Relaxed structures from a DFT study of an adlayer of (CH3)3CN on Mo/N-terminated β-Mo2N(001)

They can include metastable forms and reference structures, such as a clean host or a free molecule. Learned potentials proposed many of the starting structures, and made any amorphous part.

A slab (C12H27Mo72N39), relaxed in rev-vdW-DF2 with the first 72 atoms held:
150
Lattice="12.0037 0 0 -3.0009 9.0027 0 0 0 30" pbc="T T F"
Mo 1.511 1.5 6
Mo 7.512 1.5 6
Mo -1.49 4.501 6
Mo 4.511 4.501 6
Mo 1.51 7.502 6
Mo 7.512 7.502 6
N 0.01 0 6.094
N 6.012 0 6.094
N 3.011 3.001 6.094
N 9.013 3.001 6.094
N 0.01 6.002 6.094
N 6.012 6.002 6.094
Mo 4.511 1.5 6.189
Mo 10.513 1.5 6.189
Mo 1.511 4.501 6.189
Mo 7.512 4.501 6.189
Mo -1.49 7.502 6.189
Mo 4.511 7.502 6.189
Mo 3.011 0 7.997
Mo 9.013 0 7.997
Mo 0.01 3.001 7.997
Mo 6.012 3.001 7.997
Mo 3.011 6.002 7.997
Mo 9.013 6.002 7.997
N 1.511 1.5 8.091
N 7.512 1.5 8.091
N -1.49 4.501 8.091
N 4.511 4.501 8.091
N 1.51 7.502 8.091
N 7.512 7.502 8.091
Mo 0.01 0 8.185
Mo 6.012 0 8.185
Mo 3.011 3.001 8.185
Mo 9.013 3.001 8.185
Mo 0.01 6.002 8.185
Mo 6.012 6.002 8.185
Mo 4.511 1.5 9.993
Mo 10.513 1.5 9.993
Mo 1.511 4.501 9.993
Mo 7.512 4.501 9.993
Mo -1.49 7.502 9.993
Mo 4.511 7.502 9.993
N 3.011 0 10.088
N 9.013 0 10.088
N 0.01 3.001 10.088
N 6.012 3.001 10.088
N 3.011 6.002 10.088
N 9.013 6.002 10.088
Mo 1.511 1.5 10.182
Mo 7.512 1.5 10.182
Mo -1.49 4.501 10.182
Mo 4.511 4.501 10.182
Mo 1.51 7.502 10.182
Mo 7.512 7.502 10.182
Mo 0.01 0 11.99
Mo 6.012 0 11.99
Mo 3.011 3.001 11.99
Mo 9.013 3.001 11.99
Mo 0.01 6.002 11.99
Mo 6.012 6.002 11.99
N 4.511 1.5 12.084
N 10.513 1.5 12.084
N 1.511 4.501 12.084
N 7.512 4.501 12.084
N -1.49 7.502 12.084
N 4.511 7.502 12.084
Mo 3.011 0 12.178
Mo 9.013 0 12.178
Mo 0.01 3.001 12.178
Mo 6.012 3.001 12.178
Mo 3.011 6.002 12.178
Mo 9.013 6.002 12.178
Mo 4.532 4.494 14.008
N 6.033 5.987 14.048
N 0 0.003 14.088
N 6.012 0.017 14.074
N 2.994 2.998 14.055
N 9.022 2.995 14.056
N 0.022 6.007 14.076
Mo 1.508 1.523 14.206
Mo 4.561 1.542 14.233
Mo 7.485 1.515 14.181
Mo 10.6 1.565 14.233
Mo -1.478 4.508 14.165
Mo 1.498 4.466 14.238
Mo 7.506 4.491 14.226
Mo -1.494 7.491 14.188
Mo 1.486 7.541 14.193
Mo 4.482 7.487 14.178
Mo 7.512 7.489 14.186
Mo 3.044 6.06 15.931
Mo 0.005 2.985 16.006
Mo 9.018 2.966 16.039
N 4.496 4.599 16.045
Mo 9.108 6.078 15.997
Mo 5.926 8.96 16.049
Mo 5.854 2.947 16.093
Mo -0.151 6.07 16.078
Mo 5.907 6.214 16.054
Mo -2.828 8.89 16.097
Mo -0.099 8.866 16.083
Mo 3.201 8.854 16.104
Mo 3.145 2.853 16.165
N 10.499 4.429 16.331
N 1.514 7.481 16.314
N 7.555 7.537 16.305
N 1.511 1.547 16.385
N 7.485 1.569 16.362
N -1.455 7.434 17.26
N 4.727 7.703 17.28
N 4.451 2.62 17.628
H 8.509 6.144 18.439
H 6.081 5.767 18.581
H 5.27 0.324 18.671
H 3.502 0.388 18.685
H 9.899 5.049 18.707
H 3.527 5.784 18.697
C -1.575 7.177 18.741
H 0.112 5.8 18.834
C 4.794 7.538 18.762
H 6.944 7.315 18.866
C 4.426 2.286 19.048
C 9.453 6.011 18.995
H 2.633 7.297 18.977
H 8.892 8.688 19.047
C 6.048 6.737 19.121
H 8.864 0.376 19.197
H 7.107 0.576 19.159
C 4.406 0.769 19.188
H 2.253 2.454 19.174
H 6.579 2.61 19.217
C 3.557 6.759 19.219
H 0.557 7.487 19.166
H 1.543 0.299 19.253
C -0.223 6.738 19.318
C -2.108 8.436 19.434
C 4.907 8.898 19.463
H 3.122 3.941 19.621
C 3.143 2.846 19.692
C 5.656 2.888 19.747
H 5.586 3.985 19.749
H 9.181 5.954 20.063
H 4.404 0.436 20.239
H 6.077 6.505 20.199
H 3.575 6.562 20.304
H -0.31 6.535 20.398
H -2.193 8.285 20.523
H 4.866 8.779 20.558
H 5.728 2.543 20.791
H 3.084 2.562 20.755

A slab (C12H27Mo72N39), relaxed in rev-vdW-DF2 with the first 72 atoms held:
150
Lattice="12.0037 0 0 -3.0009 9.0027 0 0 0 30" pbc="T T F"
Mo 1.511 1.5 6
Mo 7.512 1.5 6
Mo -1.49 4.501 6
Mo 4.511 4.501 6
Mo 1.51 7.502 6
Mo 7.512 7.502 6
N 0.01 0 6.094
N 6.012 0 6.094
N 3.011 3.001 6.094
N 9.013 3.001 6.094
N 0.01 6.002 6.094
N 6.012 6.002 6.094
Mo 4.511 1.5 6.189
Mo 10.513 1.5 6.189
Mo 1.511 4.501 6.189
Mo 7.512 4.501 6.189
Mo -1.49 7.502 6.189
Mo 4.511 7.502 6.189
Mo 3.011 0 7.997
Mo 9.013 0 7.997
Mo 0.01 3.001 7.997
Mo 6.012 3.001 7.997
Mo 3.011 6.002 7.997
Mo 9.013 6.002 7.997
N 1.511 1.5 8.091
N 7.512 1.5 8.091
N -1.49 4.501 8.091
N 4.511 4.501 8.091
N 1.51 7.502 8.091
N 7.512 7.502 8.091
Mo 0.01 0 8.185
Mo 6.012 0 8.185
Mo 3.011 3.001 8.185
Mo 9.013 3.001 8.185
Mo 0.01 6.002 8.185
Mo 6.012 6.002 8.185
Mo 4.511 1.5 9.993
Mo 10.513 1.5 9.993
Mo 1.511 4.501 9.993
Mo 7.512 4.501 9.993
Mo -1.49 7.502 9.993
Mo 4.511 7.502 9.993
N 3.011 0 10.088
N 9.013 0 10.088
N 0.01 3.001 10.088
N 6.012 3.001 10.088
N 3.011 6.002 10.088
N 9.013 6.002 10.088
Mo 1.511 1.5 10.182
Mo 7.512 1.5 10.182
Mo -1.49 4.501 10.182
Mo 4.511 4.501 10.182
Mo 1.51 7.502 10.182
Mo 7.512 7.502 10.182
Mo 0.01 0 11.99
Mo 6.012 0 11.99
Mo 3.011 3.001 11.99
Mo 9.013 3.001 11.99
Mo 0.01 6.002 11.99
Mo 6.012 6.002 11.99
N 4.511 1.5 12.084
N 10.513 1.5 12.084
N 1.511 4.501 12.084
N 7.512 4.501 12.084
N -1.49 7.502 12.084
N 4.511 7.502 12.084
Mo 3.011 0 12.178
Mo 9.013 0 12.178
Mo 0.01 3.001 12.178
Mo 6.012 3.001 12.178
Mo 3.011 6.002 12.178
Mo 9.013 6.002 12.178
N 6.006 5.98 14.046
N 0.005 0.001 14.08
Mo 7.541 1.476 14.148
N 2.997 2.992 14.098
N 9 3.009 14.082
N -0.004 6.008 14.069
Mo 7.526 7.505 14.128
N 3.022 8.986 14.056
Mo 1.476 1.5 14.224
Mo 4.467 1.468 14.185
Mo 10.482 1.472 14.17
Mo 1.542 4.514 14.201
Mo 4.463 4.524 14.198
Mo 10.493 4.504 14.201
Mo -1.546 7.478 14.214
Mo 1.533 7.486 14.171
Mo 4.469 7.462 14.207
Mo 7.595 4.562 14.26
Mo 3.112 0.143 16.016
Mo 9.091 0.053 16
Mo 5.906 2.887 15.995
Mo 2.878 5.847 16.044
Mo 5.995 6.015 16.029
Mo 8.991 5.992 15.991
Mo 5.873 0.153 16.062
Mo 11.836 0.188 16.102
Mo 9.252 2.835 16.118
Mo 3.175 2.958 16.132
Mo 0.138 3.155 16.128
Mo 0.132 5.905 16.07
N 1.516 1.525 16.347
N 7.532 1.512 16.26
N 10.483 4.549 16.347
N 1.506 7.522 16.289
N 7.525 7.458 16.288
N 4.559 4.566 16.367
N 10.248 1.158 17.342
N 4.596 1.591 17.261
N 1.32 4.671 17.354
H -0.191 6.726 18.468
H 2.34 6.897 18.563
H 3.023 8.815 18.74
C 10.262 0.969 18.825
H 6.85 1.392 18.829
C 4.689 1.547 18.758
C 1.212 5.053 18.81
H 6.803 7.836 18.849
H 0.395 1.415 18.904
H 3.921 3.579 18.935
H -0.982 5.175 18.867
H 9.014 8.681 18.866
H 5.36 8.879 18.868
H 2.54 1.218 18.963
H 5.685 3.465 19.001
H 3.352 5.497 19.011
H 0.516 8.736 18.958
C -0.108 5.806 19.081
C 5.974 0.828 19.172
H 8.69 2.428 19.196
H 10.324 3.118 19.187
C 2.379 5.984 19.175
C 6.386 8.774 19.244
C 11.697 0.658 19.271
C 3.483 0.777 19.309
C 4.751 2.971 19.317
C 9.734 2.243 19.496
H 2.074 3.169 19.486
H 0.305 3.256 19.611
C 1.232 3.828 19.721
H -0.16 6.125 20.136
H 2.325 6.289 20.234
H 6.032 0.719 20.268
H 6.345 8.698 20.344
H 11.778 0.603 20.37
H 3.481 0.764 20.412
H 4.705 2.971 20.418
H 9.768 2.167 20.596
H 1.318 4.132 20.777

A slab (C12H27Mo72N39), relaxed in rev-vdW-DF2 with the first 72 atoms held:
150
Lattice="12.0037 0 0 -3.0009 9.0027 0 0 0 30" pbc="T T F"
Mo 1.511 1.5 6
Mo 7.512 1.5 6
Mo -1.49 4.501 6
Mo 4.511 4.501 6
Mo 1.51 7.502 6
Mo 7.512 7.502 6
N 0.01 0 6.094
N 6.012 0 6.094
N 3.011 3.001 6.094
N 9.013 3.001 6.094
N 0.01 6.002 6.094
N 6.012 6.002 6.094
Mo 4.511 1.5 6.189
Mo 10.513 1.5 6.189
Mo 1.511 4.501 6.189
Mo 7.512 4.501 6.189
Mo -1.49 7.502 6.189
Mo 4.511 7.502 6.189
Mo 3.011 0 7.997
Mo 9.013 0 7.997
Mo 0.01 3.001 7.997
Mo 6.012 3.001 7.997
Mo 3.011 6.002 7.997
Mo 9.013 6.002 7.997
N 1.511 1.5 8.091
N 7.512 1.5 8.091
N -1.49 4.501 8.091
N 4.511 4.501 8.091
N 1.51 7.502 8.091
N 7.512 7.502 8.091
Mo 0.01 0 8.185
Mo 6.012 0 8.185
Mo 3.011 3.001 8.185
Mo 9.013 3.001 8.185
Mo 0.01 6.002 8.185
Mo 6.012 6.002 8.185
Mo 4.511 1.5 9.993
Mo 10.513 1.5 9.993
Mo 1.511 4.501 9.993
Mo 7.512 4.501 9.993
Mo -1.49 7.502 9.993
Mo 4.511 7.502 9.993
N 3.011 0 10.088
N 9.013 0 10.088
N 0.01 3.001 10.088
N 6.012 3.001 10.088
N 3.011 6.002 10.088
N 9.013 6.002 10.088
Mo 1.511 1.5 10.182
Mo 7.512 1.5 10.182
Mo -1.49 4.501 10.182
Mo 4.511 4.501 10.182
Mo 1.51 7.502 10.182
Mo 7.512 7.502 10.182
Mo 0.01 0 11.99
Mo 6.012 0 11.99
Mo 3.011 3.001 11.99
Mo 9.013 3.001 11.99
Mo 0.01 6.002 11.99
Mo 6.012 6.002 11.99
N 4.511 1.5 12.084
N 10.513 1.5 12.084
N 1.511 4.501 12.084
N 7.512 4.501 12.084
N -1.49 7.502 12.084
N 4.511 7.502 12.084
Mo 3.011 0 12.178
Mo 9.013 0 12.178
Mo 0.01 3.001 12.178
Mo 6.012 3.001 12.178
Mo 3.011 6.002 12.178
Mo 9.013 6.002 12.178
N 8.994 3.014 14.049
N 6.004 6.02 14.048
N 0.017 0.01 14.094
N 3.003 3.002 14.071
Mo 4.513 4.491 14.138
N 0.017 6.006 14.073
N 3.009 8.996 14.079
Mo 1.504 1.521 14.229
Mo 7.498 1.514 14.181
Mo 10.554 1.505 14.213
Mo 4.574 1.563 14.169
Mo -1.48 4.494 14.152
Mo 1.536 4.537 14.215
Mo 7.508 4.522 14.235
Mo -1.549 7.449 14.177
Mo 1.513 7.505 14.204
Mo 4.442 7.463 14.243
Mo 7.505 7.522 14.193
Mo 5.934 2.969 16.002
Mo 3.01 6.008 15.991
Mo 5.991 6.04 16.034
Mo 8.995 5.98 15.976
Mo 5.831 0.154 16.097
Mo 9.191 0.164 16.07
Mo -0.195 2.795 16.09
Mo 3.155 2.855 16.074
Mo 9.097 2.889 16.071
Mo -0.155 6.205 16.08
Mo -2.808 8.817 16.138
Mo 3.04 0.001 16.231
N 7.476 1.512 16.291
N -1.503 4.521 16.259
N 4.503 4.544 16.303
N 7.504 7.478 16.349
N 1.459 1.538 16.361
N 1.569 7.439 16.366
N 4.413 1.487 17.263
N 10.246 1.668 17.354
N -1.247 7.689 17.36
H 9.466 5.404 18.184
H -0.045 5.394 18.349
H 6.43 2.839 18.428
C 4.532 1.778 18.734
H 5.015 3.916 18.66
H 8.497 6.831 18.709
C 10.179 1.67 18.845
H 2.857 3.159 18.849
C -1.33 7.146 18.762
C 9.42 6.264 18.887
H 0.839 6.834 18.931
H 8.064 8.699 18.927
H 2.393 1.452 18.98
H 8.02 1.72 18.989
H 0.316 2.046 19.022
C 5.476 2.968 18.973
H 8.767 3.341 18.958
C -0.094 6.266 19.035
H 6.295 8.69 19.018
H 6.125 0.341 19.079
H -0.698 3.507 19.077
H 1.495 8.661 19.216
C 10.202 0.225 19.348
C 3.154 2.18 19.272
C 8.877 2.311 19.337
C 5.101 0.545 19.44
C -0.632 2.457 19.398
H 0.904 0.013 19.599
H 9.348 5.808 19.889
C -1.385 8.223 19.852
H 5.74 3.053 20.041
H -0.402 8.675 20.011
H -0.135 5.843 20.053
H 10.26 0.177 20.448
H 3.159 2.28 20.37
H 8.85 2.345 20.44
H 5.144 0.685 20.532
H -0.61 2.438 20.501
H -1.705 7.774 20.806

A slab (C16H36Mo72N40), relaxed in rev-vdW-DF2 with the first 72 atoms held:
164
Lattice="12.0037 0 0 -3.0009 9.0027 0 0 0 30" pbc="T T F"
Mo 1.511 1.5 6
Mo 7.512 1.5 6
Mo -1.49 4.501 6
Mo 4.511 4.501 6
Mo 1.51 7.502 6
Mo 7.512 7.502 6
N 0.01 0 6.094
N 6.012 0 6.094
N 3.011 3.001 6.094
N 9.013 3.001 6.094
N 0.01 6.002 6.094
N 6.012 6.002 6.094
Mo 4.511 1.5 6.189
Mo 10.513 1.5 6.189
Mo 1.511 4.501 6.189
Mo 7.512 4.501 6.189
Mo -1.49 7.502 6.189
Mo 4.511 7.502 6.189
Mo 3.011 0 7.997
Mo 9.013 0 7.997
Mo 0.01 3.001 7.997
Mo 6.012 3.001 7.997
Mo 3.011 6.002 7.997
Mo 9.013 6.002 7.997
N 1.511 1.5 8.091
N 7.512 1.5 8.091
N -1.49 4.501 8.091
N 4.511 4.501 8.091
N 1.51 7.502 8.091
N 7.512 7.502 8.091
Mo 0.01 0 8.185
Mo 6.012 0 8.185
Mo 3.011 3.001 8.185
Mo 9.013 3.001 8.185
Mo 0.01 6.002 8.185
Mo 6.012 6.002 8.185
Mo 4.511 1.5 9.993
Mo 10.513 1.5 9.993
Mo 1.511 4.501 9.993
Mo 7.512 4.501 9.993
Mo -1.49 7.502 9.993
Mo 4.511 7.502 9.993
N 3.011 0 10.088
N 9.013 0 10.088
N 0.01 3.001 10.088
N 6.012 3.001 10.088
N 3.011 6.002 10.088
N 9.013 6.002 10.088
Mo 1.511 1.5 10.182
Mo 7.512 1.5 10.182
Mo -1.49 4.501 10.182
Mo 4.511 4.501 10.182
Mo 1.51 7.502 10.182
Mo 7.512 7.502 10.182
Mo 0.01 0 11.99
Mo 6.012 0 11.99
Mo 3.011 3.001 11.99
Mo 9.013 3.001 11.99
Mo 0.01 6.002 11.99
Mo 6.012 6.002 11.99
N 4.511 1.5 12.084
N 10.513 1.5 12.084
N 1.511 4.501 12.084
N 7.512 4.501 12.084
N -1.49 7.502 12.084
N 4.511 7.502 12.084
Mo 3.011 0 12.178
Mo 9.013 0 12.178
Mo 0.01 3.001 12.178
Mo 6.012 3.001 12.178
Mo 3.011 6.002 12.178
Mo 9.013 6.002 12.178
Mo 4.518 4.496 13.947
N 6.021 0.018 14.081
N 2.996 2.978 14.062
N 9.014 3.002 14.072
N 0.023 6.006 14.051
N 6.006 5.982 14.064
N 8.993 8.991 14.115
Mo 1.524 1.513 14.236
Mo 4.568 1.523 14.243
Mo 7.502 1.51 14.221
Mo 10.592 1.569 14.174
Mo -1.491 4.512 14.156
Mo 1.532 4.483 14.215
Mo 7.528 4.514 14.204
Mo 4.447 7.442 14.17
Mo -1.523 7.501 14.223
Mo 1.509 7.517 14.172
Mo 7.492 7.479 14.236
Mo 3.004 5.957 15.904
Mo -0.015 2.966 15.998
N 4.528 4.594 15.972
Mo 11.898 0.214 16.136
Mo 9.181 2.843 16.068
Mo 5.851 2.938 16.053
Mo -0.069 6.077 16.068
Mo 9.21 6.196 16.062
Mo 5.947 6.27 16.071
Mo -0.165 8.792 16.077
Mo 3.271 8.825 16.122
Mo 9.024 0.056 16.235
Mo 3.144 2.855 16.163
N -1.47 4.479 16.277
N 1.557 7.489 16.277
N 1.548 1.525 16.416
N 7.449 1.592 16.37
N 7.62 7.536 16.368
N 10.334 1.383 17.298
N 4.772 7.725 17.339
N -1.187 7.258 17.401
N 4.468 2.656 17.622
H 3.862 5.123 18.087
H 6.208 5.513 18.191
H 2.662 6.487 18.275
H 4.057 0.152 18.41
H -0.537 3.563 18.411
H 5.797 0.532 18.539
H 8.91 3.348 18.57
H 9.804 5.118 18.651
C 3.587 6.024 18.666
C 4.706 7.073 18.689
C 10.368 1.713 18.759
H 0.491 2.153 18.801
H 0.373 5.425 18.762
H 6.881 7.065 18.805
H 8.204 1.757 18.912
C 6.051 6.362 18.907
C -1.157 7.006 18.88
C 4.807 0.699 19.004
C 4.49 2.189 19
C -0.459 2.651 19.03
H 8.733 6.507 18.975
H 1.179 0.066 19.077
H 2.355 1.882 19.08
C 9.057 2.408 19.137
H 0.998 7.053 19.128
H 6.502 2.984 19.247
C 9.7 6.049 19.224
H 8.283 8.798 19.17
C 0.169 6.36 19.311
C 10.521 0.45 19.602
C 3.119 2.422 19.647
H 2.864 3.491 19.632
H 6.581 8.901 19.628
H 7.642 0.061 19.65
H 3.333 5.667 19.679
C -1.315 8.309 19.683
C 5.559 2.943 19.807
H 6.108 5.885 19.898
C 4.417 8.018 19.881
H 4.828 0.287 20.025
H 5.229 3.971 20.004
H -0.343 8.716 19.976
H -0.429 2.978 20.083
H 9.037 2.673 20.208
H 3.364 7.96 20.178
H 9.693 5.792 20.297
H 0.151 6.127 20.39
H 10.813 0.689 20.637
H -1.9 8.149 20.602
H 3.098 2.069 20.691
H 5.741 2.451 20.776
H 5.017 7.726 20.758

A slab (C16H36Mo72N40), relaxed in rev-vdW-DF2 with the first 72 atoms held:
164
Lattice="12.0037 0 0 -3.0009 9.0027 0 0 0 30" pbc="T T F"
Mo 1.511 1.5 6
Mo 7.512 1.5 6
Mo -1.49 4.501 6
Mo 4.511 4.501 6
Mo 1.51 7.502 6
Mo 7.512 7.502 6
N 0.01 0 6.094
N 6.012 0 6.094
N 3.011 3.001 6.094
N 9.013 3.001 6.094
N 0.01 6.002 6.094
N 6.012 6.002 6.094
Mo 4.511 1.5 6.189
Mo 10.513 1.5 6.189
Mo 1.511 4.501 6.189
Mo 7.512 4.501 6.189
Mo -1.49 7.502 6.189
Mo 4.511 7.502 6.189
Mo 3.011 0 7.997
Mo 9.013 0 7.997
Mo 0.01 3.001 7.997
Mo 6.012 3.001 7.997
Mo 3.011 6.002 7.997
Mo 9.013 6.002 7.997
N 1.511 1.5 8.091
N 7.512 1.5 8.091
N -1.49 4.501 8.091
N 4.511 4.501 8.091
N 1.51 7.502 8.091
N 7.512 7.502 8.091
Mo 0.01 0 8.185
Mo 6.012 0 8.185
Mo 3.011 3.001 8.185
Mo 9.013 3.001 8.185
Mo 0.01 6.002 8.185
Mo 6.012 6.002 8.185
Mo 4.511 1.5 9.993
Mo 10.513 1.5 9.993
Mo 1.511 4.501 9.993
Mo 7.512 4.501 9.993
Mo -1.49 7.502 9.993
Mo 4.511 7.502 9.993
N 3.011 0 10.088
N 9.013 0 10.088
N 0.01 3.001 10.088
N 6.012 3.001 10.088
N 3.011 6.002 10.088
N 9.013 6.002 10.088
Mo 1.511 1.5 10.182
Mo 7.512 1.5 10.182
Mo -1.49 4.501 10.182
Mo 4.511 4.501 10.182
Mo 1.51 7.502 10.182
Mo 7.512 7.502 10.182
Mo 0.01 0 11.99
Mo 6.012 0 11.99
Mo 3.011 3.001 11.99
Mo 9.013 3.001 11.99
Mo 0.01 6.002 11.99
Mo 6.012 6.002 11.99
N 4.511 1.5 12.084
N 10.513 1.5 12.084
N 1.511 4.501 12.084
N 7.512 4.501 12.084
N -1.49 7.502 12.084
N 4.511 7.502 12.084
Mo 3.011 0 12.178
Mo 9.013 0 12.178
Mo 0.01 3.001 12.178
Mo 6.012 3.001 12.178
Mo 3.011 6.002 12.178
Mo 9.013 6.002 12.178
Mo 1.511 1.503 13.99
N -0.013 5.999 14.045
Mo 1.507 7.498 14.013
Mo 7.512 7.495 14.039
N 0.002 0.003 14.126
N 3.005 3.011 14.088
N 9.004 2.996 14.095
N 5.988 5.988 14.063
N 3.013 8.995 14.062
Mo 4.453 1.452 14.159
Mo 7.502 1.499 14.225
Mo -1.493 4.549 14.205
Mo 1.537 4.508 14.238
Mo 4.5 4.498 14.239
Mo 7.597 4.572 14.161
Mo -1.501 7.529 14.234
Mo 4.557 7.56 14.209
Mo 10.505 1.472 14.253
Mo -0.006 2.97 15.898
Mo -0.036 8.982 15.877
Mo 8.953 5.969 15.961
N 1.517 7.634 16.047
Mo 5.981 8.96 15.968
Mo 5.93 0.273 16.073
N 1.532 1.546 16.076
Mo 3.303 2.888 16.116
Mo 8.918 3.211 16.091
Mo 0.152 5.903 16.137
Mo 6.147 5.85 16.06
Mo 2.85 5.951 16.078
N 7.515 7.514 16.143
Mo 6.058 3.034 16.229
Mo 11.97 0.087 16.389
N 7.645 1.505 16.372
N -1.439 4.537 16.366
N 4.474 4.609 16.391
N 7.383 4.391 17.24
N 4.804 1.732 17.355
N 1.498 5.587 17.601
H 0.351 8.46 17.992
N 11.733 0.282 18.134
H 0.976 2.98 18.215
H 2.745 3.328 18.271
H 2.736 8.234 18.27
H 2.446 0.94 18.531
H 9.558 5.239 18.613
H 8.357 6.559 18.59
C 3.325 0.308 18.719
H 9.137 0.429 18.705
C 4.64 1.102 18.71
C 7.503 4.555 18.716
H 6.776 0.597 18.816
C 1.775 3.481 18.79
H 5.901 6.021 18.827
C 5.798 0.114 18.942
H 8.887 2.918 18.924
C 1.522 4.978 18.924
H 7.194 2.439 19.046
H 10.769 2.514 19.017
H 5.368 4.345 19.01
C 8.595 5.573 19.023
H -0.626 4.711 19.07
H 6.755 7.8 19.081
H 3.586 5.61 19.204
C 7.909 3.218 19.326
C 6.167 5.045 19.272
C 6.747 8.843 19.416
C 11.174 0.422 19.459
C 0.178 5.209 19.627
H 4.012 2.955 19.736
H -0.045 6.286 19.662
H 0.168 8.801 19.685
H 1.858 2.975 19.764
C 2.645 5.601 19.77
C 11.085 1.9 19.871
C 4.624 2.069 19.912
H 2.389 6.635 20.029
H 2.763 8.709 19.966
H 8.721 5.696 20.112
H 0.048 2.267 20.225
H 5.631 2.403 20.178
H 9.221 7.66 20.248
H 7.992 3.272 20.425
H 6.198 5.169 20.368
H 6.263 8.894 20.405
C 9.048 8.708 20.506
H 1.021 0.206 20.577
H 10.357 2.024 20.687
H 0.186 4.814 20.656
H 2.794 5.04 20.707
H 4.212 1.545 20.791
H 8.565 8.756 21.494

A slab (C16H36Mo72N40), relaxed in rev-vdW-DF2 with the first 72 atoms held:
164
Lattice="12.0037 0 0 -3.0009 9.0027 0 0 0 30" pbc="T T F"
Mo 1.511 1.5 6
Mo 7.512 1.5 6
Mo -1.49 4.501 6
Mo 4.511 4.501 6
Mo 1.51 7.502 6
Mo 7.512 7.502 6
N 0.01 0 6.094
N 6.012 0 6.094
N 3.011 3.001 6.094
N 9.013 3.001 6.094
N 0.01 6.002 6.094
N 6.012 6.002 6.094
Mo 4.511 1.5 6.189
Mo 10.513 1.5 6.189
Mo 1.511 4.501 6.189
Mo 7.512 4.501 6.189
Mo -1.49 7.502 6.189
Mo 4.511 7.502 6.189
Mo 3.011 0 7.997
Mo 9.013 0 7.997
Mo 0.01 3.001 7.997
Mo 6.012 3.001 7.997
Mo 3.011 6.002 7.997
Mo 9.013 6.002 7.997
N 1.511 1.5 8.091
N 7.512 1.5 8.091
N -1.49 4.501 8.091
N 4.511 4.501 8.091
N 1.51 7.502 8.091
N 7.512 7.502 8.091
Mo 0.01 0 8.185
Mo 6.012 0 8.185
Mo 3.011 3.001 8.185
Mo 9.013 3.001 8.185
Mo 0.01 6.002 8.185
Mo 6.012 6.002 8.185
Mo 4.511 1.5 9.993
Mo 10.513 1.5 9.993
Mo 1.511 4.501 9.993
Mo 7.512 4.501 9.993
Mo -1.49 7.502 9.993
Mo 4.511 7.502 9.993
N 3.011 0 10.088
N 9.013 0 10.088
N 0.01 3.001 10.088
N 6.012 3.001 10.088
N 3.011 6.002 10.088
N 9.013 6.002 10.088
Mo 1.511 1.5 10.182
Mo 7.512 1.5 10.182
Mo -1.49 4.501 10.182
Mo 4.511 4.501 10.182
Mo 1.51 7.502 10.182
Mo 7.512 7.502 10.182
Mo 0.01 0 11.99
Mo 6.012 0 11.99
Mo 3.011 3.001 11.99
Mo 9.013 3.001 11.99
Mo 0.01 6.002 11.99
Mo 6.012 6.002 11.99
N 4.511 1.5 12.084
N 10.513 1.5 12.084
N 1.511 4.501 12.084
N 7.512 4.501 12.084
N -1.49 7.502 12.084
N 4.511 7.502 12.084
Mo 3.011 0 12.178
Mo 9.013 0 12.178
Mo 0.01 3.001 12.178
Mo 6.012 3.001 12.178
Mo 3.011 6.002 12.178
Mo 9.013 6.002 12.178
Mo 4.506 4.507 13.948
N 0.031 0.012 14.114
N 3.017 3.021 14.065
N 9 2.997 14.051
N 0.009 6 14.072
N 6.027 6.025 14.062
N 3 8.985 14.081
Mo 1.53 1.524 14.236
Mo 7.514 1.485 14.172
Mo 10.546 1.501 14.223
Mo 4.576 1.562 14.17
Mo -1.489 4.49 14.157
Mo 1.495 4.489 14.204
Mo 7.493 4.521 14.215
Mo -1.569 7.434 14.174
Mo 1.52 7.493 14.22
Mo 4.454 7.48 14.243
Mo 7.499 7.49 14.235
Mo 6.017 3.047 15.904
N 4.495 4.41 15.973
Mo 9.034 6.034 15.998
Mo 5.753 0.179 16.122
Mo 9.188 0.211 16.078
Mo 3.076 2.733 16.071
Mo -0.191 2.807 16.062
Mo 9.09 2.926 16.068
Mo 3.171 6.065 16.054
Mo -0.158 6.16 16.069
Mo -2.872 8.788 16.136
Mo 5.879 6.149 16.161
Mo -0.001 8.947 16.235
N 7.466 1.514 16.277
N 10.492 4.525 16.277
N 1.402 1.467 16.368
N 1.574 7.412 16.37
N 7.476 7.479 16.414
N 4.251 1.279 17.339
N -1.308 7.623 17.299
N 10.209 1.747 17.4
N 4.555 6.346 17.622
H 5.151 3.883 18.096
H 2.814 3.487 18.196
H 6.358 2.525 18.273
H 9.562 5.439 18.407
H 4.974 8.851 18.406
H 3.232 8.478 18.533
H -0.778 3.883 18.649
H 0.111 5.652 18.57
C 4.317 1.928 18.692
C 5.432 2.981 18.67
H 2.142 1.936 18.812
H 8.652 3.581 18.765
H 8.531 6.851 18.787
C -1.346 7.289 18.759
C 10.179 1.998 18.88
C 2.972 2.638 18.911
H 0.818 7.242 18.917
H 0.29 2.494 18.979
C 9.479 6.353 19.023
C 4.532 6.817 18.999
C 4.22 8.308 19
H 8.024 1.953 19.121
C -0.036 6.592 19.139
H 6.669 7.117 19.088
H 7.842 8.937 19.074
H 0.737 0.202 19.18
C -0.677 2.954 19.224
H 2.517 6.026 19.24
C 8.854 2.644 19.31
H 2.441 0.099 19.632
H 6.151 5.51 19.64
C -1.498 8.549 19.606
H 1.389 8.938 19.642
C 10.337 0.694 19.681
H 5.687 3.334 19.683
C 5.9 6.58 19.652
C 3.458 6.066 19.803
C 4.607 0.98 19.88
H 2.917 3.115 19.903
H 9.366 0.288 19.977
H 3.786 5.038 20.003
H 4.198 8.722 20.02
H 9.44 6.027 20.076
H 5.658 1.041 20.181
H -0.019 6.325 20.209
H -0.673 3.213 20.297
H 8.868 2.872 20.391
H 10.925 0.853 20.599
H -1.787 8.304 20.641
H 5.917 6.934 20.696
H 4.003 1.264 20.756
H 3.274 6.56 20.772
